Relaxed structures: amorphous Zn74Hf20Sn6 oxide

A learned potential made each cell by melting and quenching, and DFT then relaxed it at 0 K.

A cell of the glass, with its volume free (Hf9O57Sn3Zn33), relaxed in r2SCAN+rVV10:
102
Lattice="10.8632 0 0 0 10.8632 0 0 0 10.8632" pbc="T T T"
O 3.103 3.584 0.168
O 5.832 8.093 0.16
O 7.514 5.417 0.28
O 7.931 2.436 0.39
O 10.655 2.406 0.425
Sn 9.107 4.109 0.523
Zn 2.115 9.327 0.465
O 1.206 0.205 0.7
Zn 1.299 3.732 0.797
O 0.032 5.252 0.765
O 9.177 10.068 0.869
Zn 3.351 5.541 1.002
Hf 7.68 8.606 1.145
O 6.56 10.417 1.277
Zn 8.173 0.885 1.531
Zn 6.474 5.107 1.84
Zn 0.276 7.078 1.795
Zn 4.912 7.94 1.92
O 9.266 7.532 2.008
O 3.343 9.041 2.025
O 4.769 6.028 2.109
Hf 0.655 1.355 2.293
O 2.008 6.315 2.252
O 8.728 4.366 2.487
O 4.264 1.381 2.584
O 1.252 3.158 2.663
Zn 9.832 9.482 2.652
O 6.695 7.78 2.752
O 9.77 0.844 2.946
Zn 3.228 10.731 2.891
Zn 5.796 0.248 2.977
O 7.257 1.474 3.3
Zn 2.432 7.788 3.327
O 0.585 8.757 3.261
Zn 9.253 6.061 3.36
O 6.036 4.177 3.516
Zn 1.645 4.862 3.572
O 1.607 0.384 3.79
Zn 4.525 2.856 3.773
Zn 7.704 3.352 3.81
O 8.332 9.652 3.948
Zn 4.86 5.68 4.124
O 3.37 4.44 4.266
O 0.024 5.552 4.298
O 5.547 9.83 4.404
Sn 8.533 0.671 4.634
Hf 6.923 8.296 4.688
O 8.277 6.725 4.908
O 2.612 8.589 5.007
Sn 0.893 9.729 5.025
O 8.965 2.653 5.177
Zn 10.454 3.925 5.169
O 5.305 7.155 5.271
Zn 4.065 9.627 5.59
O 10.191 0.152 5.742
O 4.604 2.404 5.784
Zn 3.049 3.725 6.041
O 1.169 3.162 6.222
O 10.636 8.359 6.154
O 7.358 0.747 6.359
O 1.799 10.576 6.632
Hf 9.165 6.817 6.69
O 7.867 8.724 6.709
Zn 0.903 1.363 6.752
O 9.643 4.839 6.79
Zn 4.379 6.969 6.937
Zn 8.69 2.046 7.091
O 4.696 10.57 7.137
Hf 5.558 1.568 7.246
O 3.704 5.163 7.21
Zn 9.464 9.809 7.159
Zn 1.211 7.87 7.333
O 2.944 8.159 7.779
Zn 6.391 9.527 7.787
Zn 0.124 3.845 7.888
O 7.675 6.246 7.938
O 7.158 2.846 8.076
O 10.279 1.983 8.186
Zn 8.224 4.433 8.216
Zn 2.973 10.24 8.183
O 10.641 6.995 8.317
O 5.502 7.866 8.39
O 4.411 2.557 8.719
O 10.181 10.223 8.909
O 1.921 1.035 9.037
O 1.529 4.469 8.987
O 6.323 0.228 9.096
Hf 3.647 4.501 9.066
O 9.683 4.6 9.514
Zn 3.844 7.833 9.541
Hf 6.714 6.709 9.638
Zn 7.116 1.806 9.748
Hf 0.137 0.939 9.827
O 5.21 5.401 9.775
Hf 0.639 6.066 9.847
Zn 3.241 1.85 10.134
O 2.75 6.307 10.134
O 3.577 9.778 10.058
O 8.247 7.996 10.155
Zn 9.962 8.835 10.209
Zn 5.42 10.122 10.571
O 0.728 7.981 10.853

A cell of the glass, with its volume free (Hf9O55Sn2Zn33), relaxed in r2SCAN+rVV10:
99
Lattice="10.6904 0 0 0 10.6904 0 0 0 10.6904" pbc="T T T"
Zn 4.693 8.333 0.041
Zn 7.893 9.942 0.036
Hf 9.518 3.462 0.064
Sn 3.601 0.628 0.303
Zn 0.278 0.193 0.383
O 9.004 8.385 0.461
Zn 0.113 7.829 1.041
O 5.544 3.654 1.142
O 6.827 6.579 1.179
Zn 6.421 1.772 1.343
O 1.897 0.876 1.446
Zn 7.187 4.599 1.375
O 8.193 2.774 1.45
Zn 1.795 2.892 1.59
Zn 4.944 6.369 1.7
O 7.264 10.644 1.701
O 2.113 5.697 1.844
O 0.061 3.759 1.878
O 10.021 0.349 2.064
O 4.658 0.761 2.056
O 4.597 8.31 2.147
O 1.138 8.788 2.439
O 10.158 6.59 2.484
Zn 8.211 6.804 2.623
Zn 5.679 9.823 2.59
Zn 4.647 3.642 2.842
Zn 2.913 8.382 3.1
O 2.95 2.93 3.173
Zn 8.975 3.202 3.216
O 7.886 4.949 3.19
Hf 1.006 0.06 3.316
Hf 0.713 5.218 3.297
O 5.165 5.502 3.366
Hf 8.538 10.567 3.36
O 8.113 8.495 3.579
Zn 3.78 1.144 3.752
O 6.179 2.931 3.901
Zn 10.357 8.114 3.901
O 2.826 10.152 4.15
O 6.544 10.532 4.329
O 10.195 9.948 4.44
O 8.554 1.567 4.53
O 1.034 1.595 4.55
O 10.23 3.952 4.553
Zn 3.888 5.997 4.655
Hf 6.64 4.759 4.832
O 0.296 6.659 4.906
O 2.187 4.976 4.954
Zn 6.939 8.671 5.039
Zn 2.261 2.984 5.109
O 2.947 7.586 5.05
Hf 6.477 1.639 5.446
O 4.432 1.728 5.447
Zn 10.191 2.187 5.605
O 7.92 6.127 5.636
Zn 9.647 5.373 5.779
Zn 3.029 9.291 5.945
O 5.076 5.283 6.021
O 7.233 3.398 6.276
Sn 1.677 6.505 6.472
O 6.269 8.404 6.687
Zn 3.9 4.205 7.037
O 2.583 2.845 7.089
O 0.196 5.348 7.243
Zn 7.531 7.098 7.226
Zn 3.961 1.27 7.339
O 1.443 8.363 7.273
O 6.075 0.921 7.36
O 10.677 2.006 7.448
O 3.82 10 7.501
Zn 5.824 9.704 8.014
Zn 7.042 4.125 8.104
O 2.919 5.802 8.055
Zn 9.824 0.726 8.548
O 5.124 3.865 8.507
O 9.036 7.41 8.467
Zn 10.668 8.375 8.619
Zn 4.799 5.945 8.693
O 6.717 6.03 8.684
Zn 2.308 9.733 8.716
Hf 1.389 2.724 8.772
Zn 6.951 1.527 8.982
Zn 10.188 5.825 8.971
O 8.183 0.029 9.052
O 2.712 1.226 9.24
O 8.107 3.05 9.323
O 0.449 10.056 9.351
O 0.571 4.366 9.741
O 6.339 8.697 9.793
O 10.685 1.91 10.134
O 0.856 7.053 10.098
Zn 4.645 3.28 10.202
Hf 7.761 7.131 10.154
O 5.39 1.345 10.27
Hf 2.193 5.606 10.541
O 3.231 9.469 10.452
O 2.724 3.549 10.554
O 8.858 5.393 10.553
O 4.096 6.4 10.56

A cell of the glass, with its volume free (Hf9O57Sn3Zn33), relaxed in r2SCAN+rVV10:
102
Lattice="10.886 0 0 0 10.886 0 0 0 10.886" pbc="T T T"
O 1.189 10.074 0.027
O 10.019 7.73 0.058
Zn 4.848 10.597 0.08
O 1.526 5.385 0.349
Hf 1.784 0.987 0.391
Zn 2.563 8.612 0.372
Zn 10.882 3.99 0.62
O 9.478 0.402 0.694
Zn 5.447 7.189 0.708
O 4.065 3.498 0.86
Zn 7.651 4.459 1.198
Zn 0.408 6.78 1.202
O 6.067 0.236 1.402
O 3.567 0.744 1.353
Zn 7.821 1.019 1.365
O 7.188 6.388 1.517
O 6.896 2.766 1.665
Zn 2.627 4.434 1.83
Hf 5.045 2.137 1.99
O 1.723 7.995 2.018
O 4.594 8.265 2.003
O 1.152 0.844 2.401
O 0.784 3.872 2.397
Zn 10.238 0.244 2.553
O 10.245 6.595 2.922
Zn 5.43 9.865 2.934
O 8.738 4.451 3.049
O 3.399 2.747 3.241
Zn 8.169 6.416 3.183
O 8.481 0.92 3.372
O 2.948 5.644 3.362
Hf 3.258 7.64 3.406
Sn 2.86 0.778 3.477
Zn 0.258 8.228 3.578
O 9.793 9.513 3.587
O 4.981 0.872 3.679
Sn 10.594 4.73 3.785
O 3.352 9.745 3.837
Zn 8.333 2.749 3.862
O 6.732 9.383 4.279
Zn 3.043 4.118 4.575
O 10.222 2.944 4.8
O 6.733 3.155 4.81
O 4.654 7.454 4.908
O 1.698 8.008 4.871
Hf 8.455 10.388 4.861
O 7.561 6.405 5.051
Zn 5.741 1.519 5.246
O 1.988 0.688 5.265
O 10.839 5.647 5.555
Zn 2.407 9.675 5.641
O 4.636 4.444 5.789
Hf 6.363 8.088 5.824
Hf 0.443 1.771 5.938
O 10.099 0.148 5.989
O 1.924 3.362 6.015
Hf 6.765 4.659 6.067
O 7.301 0.7 6.223
Zn 4.163 6.198 6.319
O 8.252 8.796 6.331
Zn 1.184 6.968 6.425
Zn 9.118 6.676 6.468
O 4.759 1.609 6.983
Zn 3.67 3.246 7.045
Zn 10.761 4.322 7.044
O 8.689 4.675 6.996
O 6.049 6.372 7.158
O 10.551 7.766 7.339
O 5.335 8.997 7.307
Zn 9.768 9.57 7.31
O 2.827 6.765 7.494
O 2.524 9.881 7.539
O 0.12 2.407 7.806
O 6.496 3.576 7.79
Sn 6.707 1.576 7.914
Zn 3.823 0.354 8.169
Zn 3.649 8.399 8.265
O 0.56 5.241 8.601
O 3.206 4.039 8.793
Zn 1.668 2.811 8.939
Zn 1.195 9.622 8.921
O 8.286 2.144 9.028
O 8.501 6.329 9.02
Zn 6.139 9.351 9.009
O 10.233 10.346 8.977
Hf 8.184 4.296 9.052
Zn 6.142 6.467 9.064
Zn 10.424 6.915 9.117
O 5.778 0.356 9.191
Hf 2.327 5.884 9.408
O 2.743 1.216 9.504
Zn 9.955 1.35 9.525
O 1.623 7.77 9.624
O 3.964 9.242 10.038
Zn 4.698 4.249 10.13
O 6.543 4.744 10.115
O 4.273 6.296 10.143
O 6.637 8.029 10.202
O 0.508 2.368 10.552
O 9.17 4.268 10.814
Zn 8.223 7.073 10.88
Zn 10.066 9.619 10.871

A cell of the glass, with its volume free (Hf9O57Sn3Zn33), relaxed in r2SCAN+rVV10:
102
Lattice="10.8009 0 0 0 10.8009 0 0 0 10.8009" pbc="T T T"
O 7.707 3.249 0.147
Zn 2.001 4.124 0.219
O 0.024 3.855 0.415
O 9.646 9.312 0.419
O 3.118 0.017 0.524
Zn 6.72 4.873 0.608
O 8.767 1.002 0.705
O 0.624 0.886 0.761
O 7.081 8.759 1.024
Zn 4.545 2.55 1.152
Zn 9.171 4.215 1.189
Zn 4.358 6.146 1.248
Sn 8.825 7.581 1.295
O 2.437 5.596 1.403
O 3.812 8.075 1.413
O 5.778 0.847 1.45
O 10.684 6.757 1.545
Hf 4.635 9.937 1.515
Hf 1.74 7.564 1.69
O 5.983 3.586 1.927
Hf 7.411 1.964 2.017
O 8.133 5.772 2
Hf 10.111 10.671 1.975
Zn 2.04 1.189 2.067
O 0.866 9.321 2.316
O 3.197 2.667 2.596
O 8.764 3.246 2.829
O 8.997 8.706 3.012
Zn 2.724 4.536 3.1
Zn 7.291 9.617 3.061
O 3.317 10.742 3.101
O 8.428 0.459 3.156
O 4.428 5.578 3.216
O 5.477 9.306 3.443
O 0.548 0.776 3.582
O 2.426 7.765 3.686
Zn 5.676 4.197 3.775
Zn 4.384 7.449 3.769
Zn 4.239 1.569 3.939
Hf 8.694 4.892 3.979
Sn 1.832 9.669 4.129
O 6.085 2.207 4.173
O 1.234 4.215 4.202
O 9.986 6.315 4.517
O 6.973 5.278 4.797
Zn 9.575 8.147 4.798
Zn 9.933 0.511 4.943
Zn 1.221 2.396 4.967
O 0.143 9.393 5.276
Zn 4.933 9.623 5.409
O 3.182 2.076 5.47
O 9.542 3.869 5.472
O 5.136 7.65 5.599
Hf 0.459 5.236 5.768
O 3.001 9.819 5.766
Zn 6.762 1.659 5.897
Zn 6.819 6.857 5.977
O 8.496 0.717 6.143
O 0.692 0.979 6.332
O 8.324 8.232 6.402
O 1.76 6.601 6.534
Zn 3.751 6.876 6.64
Zn 3.199 3.55 6.654
O 5.997 10.581 6.71
Zn 2.697 0.653 6.753
O 1.298 3.711 6.817
O 4.21 5.024 7.016
Zn 8.534 4.059 7.115
Zn 0.52 9.77 7.162
O 6.812 2.942 7.426
O 10.061 5.54 7.52
Hf 7.896 10.061 7.464
Zn 5.856 4.558 7.59
O 7.343 5.801 7.613
Zn 10.233 1.471 7.698
O 3.734 1.154 8.315
Hf 8.846 7.029 8.256
O 10.716 8.025 8.265
O 9.72 10.439 8.308
O 3.493 7.656 8.428
Zn 0.326 3.907 8.486
Sn 1.637 7.015 8.526
Zn 5.274 0.085 8.645
O 9.32 2.942 8.566
O 1.708 10.167 8.812
O 7.55 8.546 8.899
O 7.165 0.454 9.082
O 0.815 2.094 9.137
Zn 7.546 2.363 9.214
O 1.351 5.294 9.45
Hf 2.383 1.132 9.803
Zn 3.195 9.061 9.78
Zn 0.119 9.442 9.795
Zn 6.095 7.91 10.118
O 8.966 6.568 10.226
O 5.041 9.565 10.151
Zn 10.166 2.097 10.524
O 1.593 7.99 10.456
O 3.273 2.816 10.563
O 5.614 6.145 10.637
Zn 7.853 10.177 10.569
Zn 10.715 5.786 10.671

A cell of the glass, with its volume free (Hf9O55Sn2Zn33), relaxed in r2SCAN+rVV10:
99
Lattice="10.5929 0 0 0 10.5929 0 0 0 10.5929" pbc="T T T"
O 6.535 0.393 0.173
O 9.36 0.631 0.209
O 5.531 4.274 0.188
Zn 9.585 2.591 0.336
O 0.938 9.082 0.3
Zn 4.502 6.026 0.507
Zn 1.655 7.267 0.616
Zn 8.796 6.778 0.706
Zn 5.213 9.609 0.719
O 8.567 8.667 0.805
Zn 1.816 1.586 0.869
O 3.372 2.591 1.265
O 2.768 5.521 1.281
O 5.405 7.554 1.541
Hf 10.107 9.759 1.474
Zn 7.603 1.039 1.592
O 10.57 6.33 1.612
Zn 6.435 3.945 1.84
O 7.635 5.568 1.939
O 9.649 3.022 2.248
O 4.133 10.242 2.267
O 0.888 0.715 2.362
Zn 4.445 1.557 2.543
Zn 9.424 4.886 2.471
O 2.207 8.116 2.479
O 6.38 2.164 2.602
Zn 3.055 4.217 2.72
Zn 4.07 8.279 2.759
O 8.807 0.311 2.905
O 4.98 4.887 2.951
Zn 2.232 10.06 3.065
Hf 6.197 6.521 3.242
O 10.233 8.658 3.198
Hf 0.866 6.972 3.473
Hf 10.141 1.812 3.77
O 3.572 2.641 3.926
O 7.7 7.647 3.954
O 2.011 5.368 4.19
O 10.022 5.564 4.232
Zn 6.89 1.519 4.354
O 4.63 7.468 4.415
Hf 8.636 9.348 4.367
Zn 5.078 3.798 4.603
O 6.814 5.167 4.737
O 0.876 2.808 4.933
O 2.432 10.22 5.012
O 7.044 10.339 4.998
O 10.239 0.186 5.112
O 8.674 2.437 5.056
Zn 8.408 6.182 5.149
Zn 2.553 1.631 5.165
O 1.259 7.797 5.32
Zn 3.323 6.131 5.463
O 5.757 2.34 5.715
Zn 3.827 8.901 5.671
Hf 0.503 4.682 5.792
O 9.282 8.649 6.113
Hf 0.71 9.468 6.282
O 4.399 4.663 6.418
Zn 7.414 2.923 6.514
Zn 6.138 5.487 6.568
Zn 9.572 1.482 6.734
O 9.483 5.808 6.79
O 1.827 5.52 6.914
O 6.891 7.181 6.95
Zn 6.912 10.417 6.913
O 5.047 9.814 7.01
O 2.922 1.669 7.104
O 3.854 7.342 7.06
Zn 4.536 2.856 7.193
O 10.511 3.383 7.45
O 7.866 1.292 7.672
O 7.113 4.294 7.747
O 2.313 9.437 7.664
O 0.371 0.637 7.765
Hf 8.823 7.495 7.81
Zn 1.822 7.342 7.879
O 0.07 8.327 8.125
Zn 3.56 5.474 8.211
Sn 5.469 8.036 8.163
Sn 3.768 0.127 8.371
Hf 1.426 2.356 8.421
Zn 9.042 4.392 8.393
O 7.437 9.014 8.455
O 5.053 1.741 8.784
O 2.965 3.701 8.914
O 5.224 6.335 9.224
Zn 0.911 9.877 9.184
Zn 6.974 1.892 9.34
O 8.543 6.208 9.429
O 2.145 6.424 9.529
Zn 6.825 5.047 9.58
O 4.519 9.225 9.557
O 2.309 0.84 9.655
O 8.154 3.33 9.945
Zn 8.013 9.926 9.998
Zn 4.286 2.917 10.214
O 0.784 3 10.299
Zn 1.838 4.669 10.411

A cell of the glass, with its volume free (Hf9O57Sn3Zn33), relaxed in r2SCAN+rVV10:
102
Lattice="11.0173 0 0 0 11.0173 0 0 0 11.0173" pbc="T T T"
O 9.129 5.763 0.128
O 0.636 9.748 0.073
O 6.671 6.963 0.256
Hf 9.596 9.833 0.415
Zn 6.511 1.96 0.575
O 2.472 3.822 0.605
O 3.324 0.596 0.657
O 10.45 3.721 0.872
O 5.733 3.866 0.875
O 1.026 6.324 0.934
O 3.956 6.7 0.859
Hf 6.428 8.876 0.924
Zn 0.039 1.891 1.24
Zn 5.611 5.81 1.287
Zn 0.906 8.24 1.378
O 9.856 0.508 1.534
Zn 3.53 9.923 1.521
Zn 3.033 2.17 1.695
O 7.882 10.09 1.713
Zn 9.112 5.045 1.849
O 10.004 8.353 1.751
Hf 1.113 4.645 1.992
O 5.273 9.848 2.301
O 7.098 1.95 2.358
O 1.298 2.546 2.625
O 2.405 8.754 2.555
Zn 3.331 6.879 2.686
O 6.821 7.891 2.946
Hf 8.455 0.64 3.023
Hf 6.032 3.586 2.966
O 4.327 2.348 3.138
O 7.854 4.557 3.207
O 10.535 5.102 3.236
O 5.227 5.45 3.249
Zn 8.752 8.512 3.17
O 2.256 5.431 3.491
O 9.624 1.927 4.029
Zn 7.259 6.225 4.109
Zn 10.855 6.751 4.066
Hf 5.699 9.17 4.138
O 9.141 10.132 4.234
Zn 0.594 1.78 4.313
O 6.644 0.123 4.358
Zn 9.502 3.847 4.39
O 4.125 7.816 4.523
O 9.002 7.076 4.561
O 4.09 10.481 4.597
Sn 4.959 1.254 4.689
Hf 2.48 9.163 4.709
O 0.739 8.183 4.764
O 1.369 0.041 4.874
O 6.099 2.907 4.975
Zn 4.677 5.889 5.117
Zn 2.12 4.454 5.173
Zn 10.812 9.94 5.221
O 0.58 3.457 5.434
O 6.83 8.899 5.834
O 6.446 6.047 5.905
Zn 8.025 10.498 5.891
O 8.864 4.039 6.224
Zn 8.763 7.933 6.197
Zn 7.446 2.707 6.344
O 3.601 4.813 6.334
O 3.826 1.668 6.356
O 2.509 9.436 6.694
O 9.721 9.533 6.751
Sn 2.38 0.355 7
O 7.842 0.924 7.028
Zn 10.572 3.14 7.003
Zn 7.764 5.337 7.167
Zn 6.143 7.698 7.156
O 0.688 1.315 7.332
Zn 4.522 3.197 7.461
O 8.067 7.314 7.867
Zn 3.619 5.874 7.98
O 6.372 2.8 8.109
O 4.948 7.191 8.434
O 9.519 2.612 8.561
Zn 9.881 9.259 8.553
O 3 0.304 8.9
Zn 10.766 1.064 8.951
Hf 7.764 1.376 8.957
O 4.233 4.257 9.149
O 7.782 5.056 9.11
O 0.175 4.693 9.216
O 2.469 6.592 9.419
O 9.321 10.945 9.531
Zn 6.141 4.068 9.712
O 10.138 7.84 9.757
Hf 8.202 7.045 9.901
Zn 4.522 0.099 10.016
Zn 1.404 3.462 10.031
Zn 0.602 6.556 9.982
Zn 3.935 7.807 9.971
Sn 9.433 4.046 10.067
O 6.299 0.691 10.179
O 0.789 1.715 10.43
Zn 1.832 0.055 10.474
O 7.977 2.734 10.54
O 7.889 8.994 10.469
Zn 3.367 5.258 10.686
O 4.714 9.303 10.819
